Relaxed surfaces of Lu2MgS4 (Pnma)

Miller indices refer to the conventional cell with roughly a = 13.4 Å, b = 7.8 Å, c = 6.4 Å. A slab's termination, or an adsorbate's site, needn't be the most stable one. Unless it was free, the lattice is the bulk crystal's, which may come from another functional.

A (111) slab (24 Lu, 12 Mg and 48 S atoms), relaxed in r2SCAN with the first 40 atoms held:
84
Lattice="10.029 0 0 4.1269 14.0914 0 0 0 30.0574" pbc="T T F"
S 8.864 13.914 12.243
S 3.132 3.439 12.378
S 11.663 7.028 12.497
Mg 12.354 9.392 12.498
S 10.136 10.411 12.574
Lu 7.078 0.864 12.844
Lu 9.141 7.91 12.844
S 8.147 5.409 13.114
Mg 5.929 6.428 13.191
S 6.62 8.792 13.192
S 5.121 12.381 13.311
S 9.419 1.906 13.446
Mg 7.339 13.2 13.922
S 6.143 2.557 14.736
S 2.999 9.564 14.839
S 11.635 13.198 14.839
S 4.405 5.865 14.926
Lu 3.563 3.316 15.048
Lu 5.578 10.342 15.102
Lu 0 0 15.156
Lu 8.578 3.749 15.21
Lu 2.063 7.046 15.156
Lu 10.593 10.775 15.264
S 9.751 8.227 15.385
S 2.521 0.894 15.472
S 11.157 4.527 15.472
S 8.013 11.534 15.576
Mg 6.816 0.891 16.389
S 4.737 12.185 16.865
S 9.035 1.71 17.001
S 7.536 5.3 17.12
Mg 8.227 7.663 17.121
S 6.009 8.683 17.197
Lu 5.015 6.181 17.467
Lu 7.078 13.227 17.467
S 4.02 3.68 17.737
Mg 1.802 4.7 17.814
S 2.493 7.063 17.815
S 11.023 10.652 17.933
S 5.292 0.178 18.069
S 8.869 1.783 7.48
Lu 0.9 2.531 8.543
S 3.295 3.648 8.729
S 9.323 14.021 8.721
Mg 7.433 0.894 9.131
S 7.059 11.274 10.144
S 1.581 0.734 10.261
Lu 4.182 1.708 10.292
S 10.221 4.33 10.256
S 8.441 7.58 10.287
Lu 9.549 12.197 10.53
Lu 7.68 5.105 10.621
S 3.78 9.896 10.606
Lu 2.735 5.276 10.702
Lu 6.19 8.881 10.655
S 6.639 2.641 10.837
S 5.217 6.275 10.813
Lu 4.686 12.322 10.782
S 12.148 13.248 10.884
Mg 0.951 2.54 11.81
Mg 13.241 11.506 18.654
S 1.984 0.849 19.304
S 10.252 4.12 19.445
S 8.849 7.975 19.496
Lu 11.568 8.518 19.646
S 7.523 11.491 19.614
Lu 9.399 1.538 19.703
Lu 6.31 9.135 19.659
Lu 10.104 12.585 19.775
Lu 4.427 2.07 19.942
Lu 8.004 5.407 19.892
S 6.982 2.866 20.072
S 5.649 6.591 20.05
S 12.535 13.269 20.138
S 3.848 9.735 20.188
Mg 6.875 13.405 20.951
Mg 3.791 5.882 21.316
S 4.892 0.031 21.617
S 11.756 6.923 21.682
S 3.435 3.611 21.811
Lu 10.907 4.351 21.902
S 9.947 1.912 22.28
Mg 7.857 3.026 22.303
S 8.496 5.301 22.456

A (121) slab (32 Lu, 16 Mg and 64 S atoms), relaxed in r2SCAN with the first 48 atoms held:
112
Lattice="14.6833 0 0 -5.6375 13.8912 0 0 0 28.6015" pbc="T T F"
Lu 0.372 11.401 11.936
Lu 7.68 11.458 11.973
Mg 5.017 4.76 12.139
S 7.479 4.762 12.139
S 4.998 11.584 12.058
S 10.022 1.804 12.528
S 7.203 8.792 12.464
Mg 11.912 5.522 12.645
Lu 0 2.131 12.699
Lu 7.342 2.131 12.699
Lu -2.819 9.076 12.699
Lu 4.523 9.076 12.699
Mg -2.867 12.63 12.753
S 4.662 2.457 12.87
S 1.843 9.36 12.935
S 4.048 6.568 13.341
S 1.566 13.391 13.259
Mg 4.029 13.392 13.26
Lu 1.365 6.695 13.425
Lu 8.674 6.751 13.463
S -1.253 7.137 13.719
S 1.658 0.488 13.917
S 1.362 4.055 14.026
S -1.457 11.043 13.962
S 10.503 5.021 14.576
S 7.684 11.924 14.64
S 10.207 8.588 14.685
S 13.117 1.94 14.882
Lu 3.19 2.325 15.139
Lu 10.499 2.381 15.176
S 7.817 2.508 15.26
Mg 2.198 9.575 15.341
S 4.661 9.577 15.342
S 7.203 6.619 15.731
S 4.384 13.607 15.667
Mg 9.094 10.337 15.848
Lu 0 0 15.902
Lu 7.342 0 15.902
Lu -2.819 6.946 15.902
Lu 4.523 6.946 15.902
Mg -0.048 3.554 15.956
S 4.662 0.284 16.138
S 1.843 7.273 16.073
S 4.385 4.315 16.462
Mg 6.848 4.316 16.463
S 1.229 11.383 16.544
Lu -1.453 11.51 16.628
Lu 5.855 11.566 16.666
S 1.328 6.316 7.682
S 13.381 2.349 8.199
S -2.007 6.334 8.333
S 2.472 0.104 8.491
S 7.893 6.704 8.661
S 4.709 13.804 8.858
S 9.769 3.626 9.211
Lu -0.292 4.489 9.217
Lu 10.343 6.058 9.188
Mg -0.239 7.735 9.167
Mg 0.343 0.993 9.324
S 7.221 10.859 9.422
Lu 2.971 6.481 9.496
Mg 2.449 13.844 9.518
Lu 7.318 4.341 9.589
Lu 4.647 11.323 9.56
S 4.612 4.468 9.694
Lu -2.72 11.791 9.668
S 1.951 11.557 9.816
S 6.662 1.796 10.024
Mg 6.922 8.531 9.967
S 4.385 8.606 9.997
Lu 11.627 1.846 10.106
Lu 3.891 1.82 10.25
S -1.258 9.707 10.414
S 1.52 2.813 10.582
S 0.882 6.377 10.944
S -1.266 13.261 11.114
S 13.565 0.192 11.247
S 12.971 3.807 11.41
S 10.464 7.144 11.505
S -4.333 11.09 11.553
S -4.123 11.878 17.048
S 1.4 1.932 17.096
S -1.107 5.27 17.191
S -1.701 8.885 17.355
S 7.493 9.706 17.488
S 10.982 2.699 17.657
S 10.345 6.263 18.019
S 7.485 13.26 18.187
Lu 7.974 7.256 18.351
Lu 0.237 7.23 18.495
Mg 4.942 0.545 18.634
S 7.48 0.471 18.605
S 5.202 7.28 18.578
S 4.276 11.41 18.786
S 7.253 4.608 18.908
Lu 8.947 11.176 18.934
Lu 4.546 4.735 19.013
Lu 1.58 11.644 19.041
Lu 8.893 2.595 19.106
Mg 3.778 9.123 19.083
S -0.994 12.108 19.18
Mg -3.161 8.083 19.278
Mg 12.104 1.342 19.435
Lu 1.522 3.018 19.414
Lu 12.157 4.587 19.384
S 2.095 5.45 19.39
S 1.518 9.163 19.744
S 3.971 2.372 19.941
S 9.393 8.973 20.11
S -0.811 2.742 20.268
S -1.516 6.727 20.402
S 10.537 2.76 20.919

A (111) slab (24 Lu, 12 Mg and 48 S atoms), relaxed in r2SCAN with the first 33 atoms held:
84
Lattice="10.029 0 0 4.1269 14.0914 0 0 0 28.9729" pbc="T T F"
S 8.864 13.914 12.107
S 3.132 3.439 12.243
S 11.663 7.028 12.362
Mg 12.354 9.392 12.363
S 10.136 10.411 12.439
Lu 7.078 0.864 12.709
Lu 9.141 7.91 12.709
S 8.147 5.409 12.979
Mg 5.929 6.428 13.056
S 6.62 8.792 13.057
S 5.121 12.381 13.176
S 9.419 1.906 13.311
Mg 7.339 13.2 13.787
S 6.143 2.557 14.601
S 2.999 9.564 14.704
S 11.635 13.198 14.704
S 4.405 5.865 14.791
Lu 3.563 3.316 14.913
Lu 0 0 15.02
Lu 2.063 7.046 15.02
Lu 5.578 10.342 14.966
Lu 8.578 3.749 15.074
Lu 10.593 10.775 15.128
S 9.751 8.227 15.25
S 2.521 0.894 15.337
S 11.157 4.527 15.337
S 8.013 11.534 15.44
Mg 6.816 0.891 16.254
S 4.737 12.185 16.73
S 9.035 1.71 16.865
S 7.536 5.3 16.984
Mg 8.227 7.663 16.985
S 6.009 8.683 17.062
S 5.675 8.846 7.714
Mg 6.33 11.113 7.862
S 4.243 12.231 7.858
S 8.303 3.161 8.061
Lu 3.241 9.779 8.238
S 10.746 10.606 8.376
Lu 10.81 2.893 8.537
S 3.243 3.619 8.55
S 2.336 7.29 8.467
S 5.171 0.123 8.557
Mg 10.348 8.366 8.959
Mg 7.265 1.22 9.135
S 1.432 0.936 10.081
S 8.511 7.477 10.13
S 7.17 11.332 10.098
Lu 7.746 4.817 10.225
Lu 9.764 12.229 10.185
Lu 4.05 1.738 10.252
Lu 2.834 5.522 10.317
Lu 6.213 8.763 10.253
S 10.355 4.525 10.398
Lu 4.649 12.541 10.414
S 5.376 6.215 10.675
S 3.896 10.001 10.72
S 12.175 13.476 10.736
S 6.43 2.707 10.984
Mg 0.985 2.657 11.778
Lu 7.117 13.197 17.315
Lu 4.957 6.215 17.41
S 3.872 3.744 17.63
Mg 1.544 4.739 17.768
S 2.452 7.064 17.77
S 10.931 10.639 17.824
S 5.368 0.068 18.062
Mg 13.137 11.459 18.292
Lu 4.464 2.047 19.343
Lu 9.335 1.708 19.372
S 8.946 7.755 19.365
S 1.999 0.728 19.464
Lu 7.894 5.21 19.51
Lu 6.468 8.984 19.537
S 7.481 11.531 19.529
Lu 11.427 8.783 19.571
S 10.268 4.119 19.719
Lu 10.155 12.104 19.797
S 5.676 6.517 19.948
S 12.746 13.31 19.923
S 4.147 10.073 20.008
S 6.893 2.757 20.056
Mg 5.183 12.47 20.056
S 10.692 10.323 21.392

A (110) slab (16 Lu, 8 Mg and 32 S atoms), relaxed in r2SCAN with the first 18 atoms held:
56
Lattice="6.4334 0 0 0 15.2775 0 0 0 27.5791" pbc="T T F"
Lu 0.038 0.145 12.011
Lu 3.217 3.764 12.128
Lu 0 11.403 12.128
Lu 6.396 7.384 12.244
S 1.504 9.441 13.227
S 1.349 13.397 13.192
Mg 3.726 13.466 13.152
S 1.713 1.841 13.293
S 1.587 5.552 13.312
S 4.803 11.553 14.267
S 4.929 15.263 14.286
Mg 0.509 3.639 14.427
S 4.566 3.708 14.387
S 4.721 7.663 14.352
Lu 3.179 9.721 15.335
Lu 3.217 5.702 15.451
Lu 0 13.34 15.451
Lu 3.254 1.682 15.568
S 4.443 7.811 7.716
S 4.28 15.008 7.655
S 4.531 3.818 7.766
S 5.069 11.672 7.919
Mg 6.138 13.784 8.606
Lu 3.333 1.786 8.849
Lu 6.009 9.383 8.805
Lu 3.34 5.905 8.888
Lu 3.243 13.077 9.074
S 1.461 15.09 9.695
Mg 5.892 3.844 9.752
S 1.822 3.761 9.873
S 1.336 7.536 9.915
S 1.499 11.257 9.89
S 4.813 1.935 10.974
Mg 2.599 9.323 10.97
S 4.925 13.411 11.048
S 4.761 5.633 11.062
S 4.981 9.428 11.174
S 1.765 7.677 16.405
S 1.709 3.693 16.531
S 1.544 11.471 16.517
Mg 5.815 7.782 16.609
S 1.597 15.17 16.605
S 4.716 5.848 17.689
S 4.552 9.569 17.664
S 5.038 13.344 17.706
Mg 2.675 13.26 17.827
S 4.678 2.015 17.884
Lu 0.026 4.028 18.505
Lu 0.117 0.041 18.73
Lu 0.124 11.2 18.691
Lu 2.792 7.722 18.774
Mg 2.921 3.32 18.973
S 1.852 5.432 19.66
S 1.314 13.286 19.813
S 1.063 2.096 19.924
S 1.226 9.293 19.863

A (010) slab (16 Lu, 8 Mg and 32 S atoms), relaxed in r2SCAN with the first 22 atoms held:
56
Lattice="6.4334 0 0 0 13.1989 0 0 0 30.7046" pbc="T T F"
S 1.349 1.187 13.429
Mg 3.726 1.267 13.429
Lu 0.038 3.531 13.429
S 4.847 5.652 13.429
S 1.867 7.786 13.429
Mg 5.925 7.866 13.429
Lu 3.179 10.13 13.429
S 4.803 12.251 13.429
S 4.929 2.248 15.314
S 4.721 8.848 15.314
Lu 0 0 15.352
S 1.713 4.351 15.391
Lu 3.217 6.599 15.352
S 1.504 10.951 15.391
S 1.63 0.948 17.276
Lu 3.254 3.069 17.276
Mg 0.509 5.333 17.276
S 4.566 5.413 17.276
S 1.587 7.547 17.276
Lu 6.396 9.668 17.276
Mg 2.708 11.932 17.276
S 5.084 12.012 17.276
S 1.977 4.63 7.677
S 5.65 8.042 7.701
Lu 3.547 6.641 8.007
Mg 0.431 6.08 8.916
S 5.294 11.925 9.334
S 1.768 1.007 9.575
S 2.015 7.883 9.603
Lu 6.326 9.606 9.729
Lu 2.915 3.29 9.803
S 4.725 5.272 9.783
Mg 3.118 12.331 10.089
Lu 0.041 0.061 11.315
S 1.5 4.601 11.449
S 1.594 10.99 11.409
S 4.879 2.23 11.506
Lu 3.233 6.567 11.584
S 4.748 8.846 11.593
Lu 0.016 0.033 19.121
S 1.531 10.953 19.112
S 1.662 4.37 19.198
S 4.717 1.998 19.255
S 4.811 8.808 19.295
Lu 3.257 6.538 19.389
Mg 6.335 7.467 20.615
S 1.508 1.328 20.922
Lu 6.132 3.31 20.901
Lu 3.109 10.193 20.975
S 4.985 5.593 21.13
S 5.232 11.915 21.102
S 2.077 7.874 21.37
Mg 3.648 0.52 21.788
Lu 0.331 13.158 22.697
S 5.194 1.97 23.027
S 2.434 11.756 23.004

A (011) slab (24 Lu, 12 Mg and 48 S atoms), relaxed in r2SCAN with the first 36 atoms held:
84
Lattice="10.029 0 0 0 13.1989 0 0 0 29.9124" pbc="T T F"
S 6.143 2.248 12.395
Lu 3.563 3.069 12.422
Lu 8.578 3.531 12.422
S 1.128 4.351 12.395
S 6.009 8.848 12.555
S 0.994 10.951 12.555
Mg 8.227 7.866 12.841
Mg 3.213 11.932 12.841
Lu 0 0 13.684
S 2.521 0.948 13.668
S 7.536 5.652 13.668
Lu 5.015 6.599 13.684
S 2.493 7.547 13.701
S 7.508 12.251 13.701
Mg 6.816 1.267 14.528
Mg 1.802 5.333 14.528
S 9.035 2.248 14.813
S 4.02 4.351 14.813
Lu 1.451 9.668 14.947
Lu 6.466 10.13 14.947
S 8.901 8.848 14.973
S 3.886 10.951 14.973
S 5.624 7.786 15.953
S 0.61 12.012 15.953
Lu 2.951 0 16.152
Lu 7.966 6.599 16.152
S 5.292 1.187 16.351
S 0.278 5.413 16.351
S 2.016 2.248 17.331
S 7.03 4.351 17.331
Lu 9.465 3.069 17.357
Lu 4.451 3.531 17.357
S 1.882 8.848 17.491
S 6.897 10.951 17.491
Mg 4.1 7.866 17.776
Mg 9.115 11.932 17.776
S 0.063 8.947 7.647
S 5.077 10.852 7.647
Mg 2.157 7.906 8.015
Mg 7.172 11.892 8.015
S 6.522 0.874 8.684
S 1.507 5.725 8.684
S 6.551 7.439 8.668
S 1.536 12.36 8.668
Lu 9.115 6.807 8.9
Lu 4.1 12.991 8.9
Mg 1.163 1.162 9.865
Mg 6.177 5.438 9.865
Lu 5.608 9.564 9.877
Lu 0.593 10.235 9.877
S 3.293 2.107 10.021
S 8.308 4.493 10.021
S 3.016 8.854 10.055
S 8.031 10.945 10.055
Lu 7.049 0.045 11.085
Lu 2.035 6.555 11.085
S 9.804 7.91 11.105
S 4.789 11.888 11.105
S 9.416 1.184 11.435
S 4.402 5.415 11.435
S 8.374 0.96 18.591
S 3.359 5.64 18.591
Lu 0.822 6.654 18.654
S 8.362 7.595 18.715
S 3.348 12.204 18.715
Lu 5.837 13.144 18.654
Mg 2.572 1.203 19.482
Mg 7.587 5.396 19.482
S 4.862 2.211 19.743
S 9.876 4.388 19.743
Lu 7.253 9.825 19.727
Lu 2.238 9.973 19.727
S 4.743 8.819 20.012
S 9.758 10.98 20.012
Lu 8.754 0.156 20.977
Lu 3.74 6.443 20.977
S 1.52 7.772 20.979
S 6.535 12.026 20.979
S 1.21 0.962 21.456
S 6.224 5.638 21.456
Lu 0.505 3.298 21.927
Lu 5.519 3.302 21.927
S 8.036 2.368 22.385
S 3.022 4.231 22.385

A (210) slab (24 Lu, 12 Mg and 48 S atoms), relaxed in r2SCAN with the first 42 atoms held:
84
Lattice="6.4334 0 0 0 20.2726 0 0 0 31.333" pbc="T T F"
Lu 6.396 4.835 12.085
Lu 3.254 14.971 12.085
S 1.504 7.1 12.339
S 1.713 17.237 12.339
S 4.803 9.436 12.629
S 4.847 19.573 12.629
Lu 3.217 1.377 13.162
Lu 0 11.513 13.162
S 1.587 3.454 13.695
S 1.63 13.59 13.695
S 4.721 5.79 13.985
S 4.929 15.926 13.985
Lu 3.179 8.055 14.239
Lu 0.038 18.192 14.239
S 1.504 10.079 14.894
S 1.713 20.215 14.894
S 4.566 2.064 15.315
S 5.084 12.201 15.315
Mg 0.509 2.012 15.376
Mg 2.708 12.148 15.376
Lu 3.217 4.297 15.667
Lu 0 14.433 15.667
S 1.867 6.529 16.018
Mg 5.925 6.581 15.957
S 1.349 16.665 16.018
Mg 3.726 16.718 15.957
S 4.721 8.651 16.439
S 4.929 18.787 16.439
Lu 3.254 0.538 17.094
Lu 6.396 10.674 17.094
S 1.713 2.804 17.348
S 1.504 12.94 17.348
S 4.847 5.14 17.638
S 4.803 15.276 17.638
Lu 3.217 7.217 18.171
Lu 0 17.353 18.171
S 1.587 9.293 18.704
S 1.63 19.43 18.704
S 4.929 1.493 18.994
S 4.721 11.629 18.994
Lu 0.038 3.759 19.248
Lu 3.179 13.895 19.248
S 4.464 3.783 7.592
Lu 6.231 5.336 8.426
S 1.285 7.482 8.507
S 5.092 10.32 8.931
S 4.674 20.264 8.991
Lu 3.465 2.288 9.354
Lu 0.082 12.352 9.631
S 1.428 4.072 9.957
S 1.642 14.341 9.956
Mg 2.548 6.284 10.207
S 4.476 16.405 10.209
S 4.941 6.335 10.395
Lu 6.401 8.555 10.483
Lu 3.44 18.709 10.686
Mg 5.979 0.688 10.903
Mg 3.801 10.816 10.899
S 1.909 0.611 10.96
Mg 0.186 15.922 10.988
S 1.43 10.746 11.059
S 4.797 2.775 11.531
S 4.912 12.957 11.52
S 1.695 5.773 19.813
S 1.58 15.954 19.802
Mg 3.402 2.808 20.345
S 4.646 7.984 20.274
Mg 0.585 7.914 20.434
Mg 2.762 18.042 20.43
S 5.126 18.119 20.373
Lu 0.223 0.021 20.647
Lu 3.184 10.175 20.85
S 1.724 12.395 20.938
S 1.259 2.324 21.124
Mg 5.764 12.446 21.126
S 4.859 4.388 21.378
S 4.644 14.658 21.376
Lu 3.299 6.377 21.702
Lu 0.248 16.441 21.979
S 1.457 18.738 22.342
S 1.875 8.41 22.402
S 4.502 11.248 22.826
Lu 3.014 13.393 22.907
S 1.247 14.946 23.741

A (101) slab (16 Lu, 8 Mg and 32 S atoms), relaxed in r2SCAN with the first 20 atoms held:
56
Lattice="7.6936 0 0 0 14.6833 0 0 0 27.0012" pbc="T T F"
S 1.923 13.025 11.302
S 5.77 13.117 11.659
Lu 5.77 3.19 12.122
Lu 5.77 10.499 12.19
S 5.77 7.817 12.342
Mg 1.923 5.017 12.488
S 1.923 7.479 12.49
S 3.885 1.362 12.946
S 7.655 1.362 12.946
Mg 1.923 11.912 13.403
Mg 5.77 14.635 13.598
S 0.039 10.503 14.055
S 3.808 10.503 14.055
S 5.77 4.385 14.512
Mg 5.77 6.848 14.513
S 1.923 4.048 14.659
Lu 1.923 1.365 14.811
Lu 1.923 8.674 14.879
S 1.923 13.431 15.342
S 5.77 13.522 15.699
Mg 1.923 14.497 7.734
S 0.053 13.188 8.241
S 3.794 13.188 8.241
S 5.77 7.239 8.716
S 1.923 6.694 8.769
Mg 5.77 9.597 8.84
Lu 1.923 11.636 9.248
S 1.923 1.599 9.329
Lu 1.923 4.233 9.406
S 5.77 1.703 9.878
S 3.863 10.029 10.204
S 7.678 10.029 10.204
Lu 3.925 0.019 10.509
Lu 7.615 0.019 10.509
Lu 0.006 7.357 10.507
Lu 3.841 7.357 10.507
S 0.018 4.664 11.006
S 3.829 4.664 11.006
S 3.864 7.201 15.995
S 7.676 7.201 15.995
Lu 3.853 4.508 16.494
Lu 7.688 4.508 16.494
Lu 0.078 11.845 16.492
Lu 3.769 11.845 16.492
S 0.016 1.836 16.797
S 3.831 1.836 16.797
S 1.923 10.162 17.123
Lu 5.77 7.632 17.595
S 5.77 10.266 17.672
Lu 5.77 0.228 17.753
Mg 1.923 2.268 18.161
S 5.77 5.17 18.232
S 1.923 4.626 18.285
S 3.9 13.36 18.76
S 7.641 13.36 18.76
Mg 5.77 12.051 19.267

A (001) slab (16 Lu, 8 Mg and 32 S atoms), relaxed in r2SCAN:
56
Lattice="7.6936 0 0 0 13.1989 0 0 0 30.3058" pbc="T T F"
Mg 1.923 11.879 7.895
S 1.923 0.91 8.671
S 0.058 10.84 8.92
S 3.789 10.84 8.92
S 5.77 1.492 9.068
Lu 3.875 0.024 10.189
Lu 7.666 0.024 10.189
Lu 1.923 10.032 10.581
Mg 5.77 8.177 10.773
Lu 5.77 3.242 10.899
S 5.77 5.811 11.497
S 1.923 12.259 11.783
S 5.77 12.096 11.859
S 3.863 8.866 12.013
S 7.677 8.866 12.013
S 3.89 2.058 12.103
S 7.651 2.058 12.103
S 1.923 5.279 12.072
Mg 5.77 0.878 13.219
Lu 0.053 6.536 13.351
Lu 3.794 6.536 13.351
Lu 1.923 3.132 13.617
Lu 5.77 10.114 13.606
Mg 1.923 12.108 14.146
S 5.77 7.678 14.729
S 1.923 7.626 14.948
S 0.012 4.417 15.057
S 3.835 4.417 15.057
S 0.012 11.017 15.249
S 3.835 11.017 15.249
S 1.923 1.027 15.357
S 5.77 1.079 15.577
Mg 1.923 5.508 16.16
Lu 5.77 3.515 16.7
Lu 1.923 9.732 16.688
Lu 0.053 13.136 16.955
Lu 3.794 13.136 16.955
Mg 5.77 7.478 17.087
S 3.89 8.657 18.203
S 7.651 8.657 18.203
S 1.923 11.878 18.234
S 3.863 2.266 18.293
S 7.677 2.266 18.293
S 5.77 5.496 18.447
S 1.923 5.659 18.523
S 5.77 12.411 18.809
Lu 5.77 9.842 19.407
Mg 5.77 1.578 19.533
Lu 1.923 3.432 19.725
Lu 3.875 6.624 20.116
Lu 7.666 6.624 20.116
S 5.77 8.091 21.238
S 0.058 4.24 21.386
S 3.789 4.24 21.386
S 1.923 7.51 21.635
Mg 1.923 5.28 22.411
